Relaxed crystal structures

CaGa2O4 (Pnma), relaxed in HSEsol:
{"group": "Pnma", "cell": {"a": 9.028, "b": 2.959, "c": 10.476}, "sites": [["Ca", "4c", 0.2427, 0.25, 0.1546], ["Ga", "4c", 0.0646, 0.25, 0.3884], ["Ga", "4c", 0.0822, 0.25, 0.8957], ["O", "4c", 0.0817, 0.25, 0.5722], ["O", "4c", 0.2958, 0.25, 0.8393], ["O", "4c", 0.3823, 0.25, 0.522], ["O", "4c", 0.4735, 0.25, 0.2835]]}
